Relaxed structures: Fm-3m HfO2(110) on I23 Bi12SiO20(110)

4 cells of HfO2(110) on 1 of Bi12SiO20(110), with [1-11] along [1-1-1]; the film is strained by −0.1% and −0.1% in the plane and +0.2% along its normal. The learned potential PET-MAD placed the film on the substrate, for up to three pairs of terminations. DFT then relaxed up to 6 Å on each side of the interface, with the rest of the substrate held and the rest of the film rigid, and the same atoms of each slab alone.

The interface (36 Bi, 44 Hf, 148 O and 3 Si atoms), relaxed in r2SCAN+rVV10:
231
Lattice="8.7209 0 0 -2.907 8.2222 0 0 0 56" pbc="T T F"
Bi 3.47 3.193 7.562
O 1.594 1.888 7.855
O 2.06 4.567 8.161
O 1.916 7.924 8.245
O -1.049 3.575 8.38
Bi 2.667 0.115 8.713
Bi 6.585 5.397 8.757
O 4.858 4.258 8.906
O 3.645 1.928 9.352
Bi 0.708 3.273 9.368
Bi 2.714 6.467 9.483
O 5.262 7.287 9.621
Bi 5.87 1.79 9.847
O 0.634 5.914 10.004
O 1.657 0.064 10.773
O 6.916 5.017 10.842
O 8.099 1.466 10.882
O 2.391 8.221 10.942
Si 5.796 8.161 10.875
O 5.286 2.652 11.716
Bi -0.099 6.056 11.938
Bi 5.056 4.82 12.012
Bi 2.805 1.995 12.245
O 5.399 7.436 12.295
O 0.613 4.079 12.512
O 2.278 6.166 12.759
Bi 2.863 8.155 13.055
Bi -0.752 2.686 13.261
O 3.639 0.459 13.408
O 3.534 3.505 13.647
O 6.441 4.747 13.596
O 1.147 1.623 13.7
Bi -1.986 7.75 14.401
Bi 2.155 4.822 14.499
O 4.054 5.734 15.2
O 7.941 0.389 15.253
O -0.579 3.543 15.304
O 2.127 7.695 15.492
Bi 5.69 4.297 15.639
Bi 3.827 1.306 15.845
O 2.127 0.138 16.166
O 6.546 6.062 16.354
O 2.357 3.333 16.663
Bi 3.828 7.388 16.664
Bi -0.044 2.27 16.87
Bi -0.044 6.019 16.986
O 6.546 1.701 17.149
O 4.054 0.866 18.01
O -0.535 4.111 18.01
Si 2.907 4.111 18.01
O 4.557 4.111 18.01
O 2.357 5.667 18.01
O -0.579 6.739 18.872
Bi 5.69 1.965 19.035
Bi 2.155 0.715 19.151
O 2.357 3.333 19.358
Bi 5.69 6.071 19.357
O 3.534 8.193 19.667
O -0.579 2.051 19.855
Bi -0.044 4.044 20.175
Bi 2.155 6.797 20.381
O 6.546 4.57 20.529
O 3.534 0.635 20.717
O 4.054 5.734 20.82
O -2.28 7.616 20.768
Bi 3.828 3.639 21.522
Bi 7.969 0.711 21.619
O 1.147 1.623 22.321
O 2.127 4.5 22.373
O 2.328 7.654 22.424
O -0.78 3.584 22.613
Bi 2.783 0.186 22.76
Bi 6.734 5.417 22.966
O 5.036 4.243 23.258
O 3.608 1.94 23.573
O 5.226 7.504 23.667
Bi 0.944 3.289 23.768
Bi 2.843 6.376 24.002
Bi 5.699 1.944 24.178
O 0.661 5.877 24.186
Si 5.805 8.155 25.045
O -1.28 8.049 25.058
O 5.326 0.013 25.152
O -0.45 1.518 25.186
O 6.945 4.939 25.16
Bi -0.244 6.153 26.027
O 5.412 2.558 26.173
O 5.194 7.334 26.323
O 2.221 6.106 26.585
O 0.518 4.015 26.67
Bi 5.317 4.661 26.834
Bi 2.978 1.561 27.032
Bi 3.236 7.861 27.245
Bi -0.692 2.436 27.365
O 3.482 3.513 27.609
Bi 1.96 4.777 28.236
O 6.843 4.149 28.315
O 3.998 0.269 28.373
O 1.245 2.025 28.387
O 3.868 6.135 28.562
O 7.684 2.09 30.208
O 3.243 2.256 30.292
O 6.365 6.219 30.272
Hf 3.949 0.356 30.427
O 0.449 4.241 30.426
Hf 6.993 4.175 30.426
O 1.884 0.183 30.46
Hf 1.105 2.133 30.506
O 4.88 4.229 30.453
Hf 4.346 6.234 30.487
O 3.099 8.005 30.51
O 3.138 5.36 31.945
O 0.627 7.142 31.921
Hf 6.907 1.047 32.029
Hf 4.03 3.224 31.976
Hf -1.685 7.258 31.975
O 6.338 3.12 32.125
O 0.343 1.175 32.164
O 4.702 1.253 32.183
O 4.945 7.27 32.215
O 1.921 3.132 32.263
Hf 1.025 5.062 32.3
O -1.085 5.258 32.254
O 4.581 4.026 33.846
O -1.114 8.051 33.846
O 3.182 8.108 33.849
O 0.27 3.983 33.943
Hf 3.996 0.005 33.957
O 7.524 1.921 33.97
Hf 1.088 1.993 33.982
Hf 6.842 4.084 33.97
O 1.732 6.055 33.994
Hf 4.003 6.174 33.963
O 3.164 1.892 34.083
O 6.056 6.01 34.087
O 0.353 1.015 35.736
O 4.711 1.013 35.736
Hf 6.892 1.014 35.736
O 1.804 3.068 35.736
Hf 3.985 3.07 35.736
O 6.167 3.07 35.736
O -1.103 5.124 35.736
Hf 1.078 5.125 35.736
O 3.26 5.126 35.736
Hf -1.829 7.181 35.736
O 0.353 7.181 35.736
O 4.711 7.179 35.736
Hf 1.078 2.042 37.522
O 3.26 2.042 37.521
O 7.618 2.041 37.521
O 0.353 4.098 37.521
O 4.711 4.096 37.521
Hf 6.892 4.098 37.522
O 1.804 6.152 37.521
Hf 3.985 6.153 37.522
O 6.167 6.154 37.521
O -1.103 8.207 37.521
Hf 1.078 8.209 37.522
O 3.26 8.209 37.521
O 0.353 1.015 39.306
O 4.711 1.013 39.306
Hf 6.892 1.014 39.306
O 1.804 3.068 39.306
Hf 3.985 3.07 39.306
O 6.167 3.07 39.306
O -1.103 5.124 39.306
Hf 1.078 5.125 39.306
O 3.26 5.126 39.306
Hf -1.829 7.181 39.306
O 0.353 7.181 39.306
O 4.711 7.179 39.306
Hf 1.078 2.042 41.091
O 3.26 2.042 41.091
O 7.618 2.041 41.091
O 0.353 4.098 41.091
O 4.711 4.096 41.091
Hf 6.892 4.098 41.091
O 1.804 6.152 41.091
Hf 3.985 6.153 41.091
O 6.167 6.154 41.091
O -1.103 8.207 41.091
Hf 1.078 8.209 41.091
O 3.26 8.209 41.091
O 0.353 1.015 42.876
O 4.711 1.013 42.876
Hf 6.892 1.014 42.876
O 1.804 3.068 42.876
Hf 3.985 3.07 42.876
O 6.167 3.07 42.876
O -1.103 5.124 42.876
Hf 1.078 5.125 42.876
O 3.26 5.126 42.876
Hf -1.829 7.181 42.876
O 0.353 7.181 42.876
O 4.711 7.179 42.876
Hf 3.999 0.012 44.553
O 1.961 0.21 44.602
Hf 1.092 2.067 44.553
O 7.775 2.266 44.602
Hf 6.906 4.123 44.553
O 4.868 4.321 44.602
Hf 3.999 6.178 44.553
O 1.961 6.377 44.602
O 6.32 0.201 44.741
O 3.413 2.256 44.741
O 0.506 4.312 44.741
O 6.32 6.367 44.741
O 4.444 0.633 46.515
O 1.537 2.689 46.515
O -1.37 4.745 46.515
O 4.444 6.8 46.515
O 0.064 0.606 46.575
O 5.878 2.662 46.575
O 2.971 4.717 46.575
O 0.064 6.773 46.575
Hf 6.676 0.706 46.796
Hf 3.769 2.762 46.796
Hf 0.862 4.817 46.796
Hf -2.045 6.873 46.796
Hf 0.833 1.696 48.099
Hf 6.647 3.752 48.099
Hf 3.74 5.807 48.099
Hf 0.833 7.863 48.099
O 3.028 1.714 48.363
O 7.453 1.804 48.433
O 0.121 3.77 48.363
O 4.546 3.86 48.433
O 5.935 5.825 48.363
O 1.639 5.916 48.433
O 3.028 7.881 48.363
O -1.268 7.971 48.433

The strained slab of Fm-3m HfO2(110) alone (44 Hf and 88 O atoms), relaxed in r2SCAN+rVV10:
132
Lattice="8.7209 0 0 -2.907 8.2222 0 0 0 32" pbc="T T F"
O 6.345 0.234 6.893
O 3.438 2.289 6.893
O 0.53 4.345 6.893
O 6.345 6.4 6.893
O 2.047 0.322 6.953
O 7.861 2.377 6.953
O 4.954 4.433 6.953
O 2.047 6.489 6.953
Hf 4.237 0.336 7.219
Hf 1.33 2.392 7.219
Hf 7.144 4.447 7.219
Hf 4.237 6.503 7.219
Hf 7.114 1.321 8.518
Hf 4.206 3.377 8.517
Hf 1.299 5.432 8.518
Hf -1.607 7.488 8.517
O 0.614 1.379 8.788
O 4.993 1.405 8.758
O 6.428 3.434 8.788
O 2.086 3.461 8.758
O -0.821 5.516 8.758
O 3.521 5.49 8.788
O 0.614 7.546 8.788
O 4.993 7.572 8.758
O 7.476 1.833 10.574
O 4.569 3.889 10.574
O 1.662 5.944 10.574
O -1.245 8 10.574
O 3.109 1.826 10.711
Hf 1.069 2.023 10.742
O 0.202 3.881 10.711
Hf 6.883 4.079 10.742
O 6.016 5.937 10.711
Hf 3.976 6.135 10.742
O 3.109 7.992 10.711
Hf 1.069 8.19 10.742
O 0.36 1.02 12.431
O 4.718 1.018 12.431
Hf 6.899 1.019 12.431
O 1.811 3.074 12.431
Hf 3.992 3.075 12.431
O 6.174 3.075 12.431
O -1.095 5.129 12.431
Hf 1.085 5.13 12.431
O 3.267 5.131 12.431
Hf -1.822 7.186 12.431
O 0.36 7.186 12.431
O 4.718 7.185 12.431
Hf 1.085 2.047 14.216
O 3.267 2.048 14.216
O 7.625 2.046 14.216
O 0.36 4.103 14.216
O 4.718 4.101 14.216
Hf 6.899 4.103 14.216
O 1.811 6.157 14.216
Hf 3.992 6.158 14.216
O 6.174 6.159 14.216
O -1.095 8.212 14.216
Hf 1.085 8.214 14.216
O 3.267 8.214 14.216
O 0.36 1.02 16.001
O 4.718 1.018 16.001
Hf 6.899 1.019 16.001
O 1.811 3.074 16.001
Hf 3.992 3.075 16.001
O 6.174 3.075 16.001
O -1.095 5.129 16.001
Hf 1.085 5.13 16.001
O 3.267 5.131 16.001
Hf -1.822 7.186 16.001
O 0.36 7.186 16.001
O 4.718 7.185 16.001
Hf 1.085 2.047 17.786
O 3.267 2.048 17.786
O 7.625 2.046 17.785
O 0.36 4.103 17.786
O 4.718 4.101 17.785
Hf 6.899 4.103 17.786
O 1.811 6.157 17.785
Hf 3.992 6.158 17.786
O 6.174 6.159 17.786
O -1.095 8.212 17.785
Hf 1.085 8.214 17.786
O 3.267 8.214 17.786
O 0.36 1.02 19.571
O 4.718 1.018 19.57
Hf 6.899 1.019 19.571
O 1.811 3.074 19.57
Hf 3.992 3.075 19.571
O 6.174 3.075 19.571
O -1.095 5.129 19.57
Hf 1.085 5.13 19.571
O 3.267 5.131 19.571
Hf -1.822 7.186 19.571
O 0.36 7.186 19.571
O 4.718 7.185 19.57
Hf 4.006 0.017 21.248
Hf 1.099 2.072 21.248
Hf 6.913 4.128 21.248
Hf 4.006 6.184 21.248
O 1.968 0.215 21.297
O 7.782 2.271 21.297
O 4.875 4.326 21.297
O 1.968 6.382 21.297
O 6.327 0.206 21.436
O 3.42 2.261 21.436
O 0.513 4.317 21.436
O 6.327 6.372 21.436
O 4.451 0.639 23.21
O 1.544 2.694 23.21
O -1.363 4.75 23.21
O 4.451 6.805 23.21
O 0.071 0.611 23.27
O 5.885 2.667 23.27
O 2.978 4.722 23.27
O 0.071 6.778 23.27
Hf 6.683 0.711 23.49
Hf 3.776 2.767 23.49
Hf 0.869 4.822 23.49
Hf -2.038 6.878 23.49
Hf 0.84 1.701 24.794
Hf 6.654 3.757 24.794
Hf 3.747 5.812 24.794
Hf 0.84 7.868 24.794
O 3.035 1.719 25.058
O 7.46 1.81 25.128
O 0.128 3.775 25.058
O 4.553 3.865 25.128
O 5.942 5.83 25.058
O 1.646 5.921 25.128
O 3.035 7.886 25.058
O -1.261 7.976 25.128
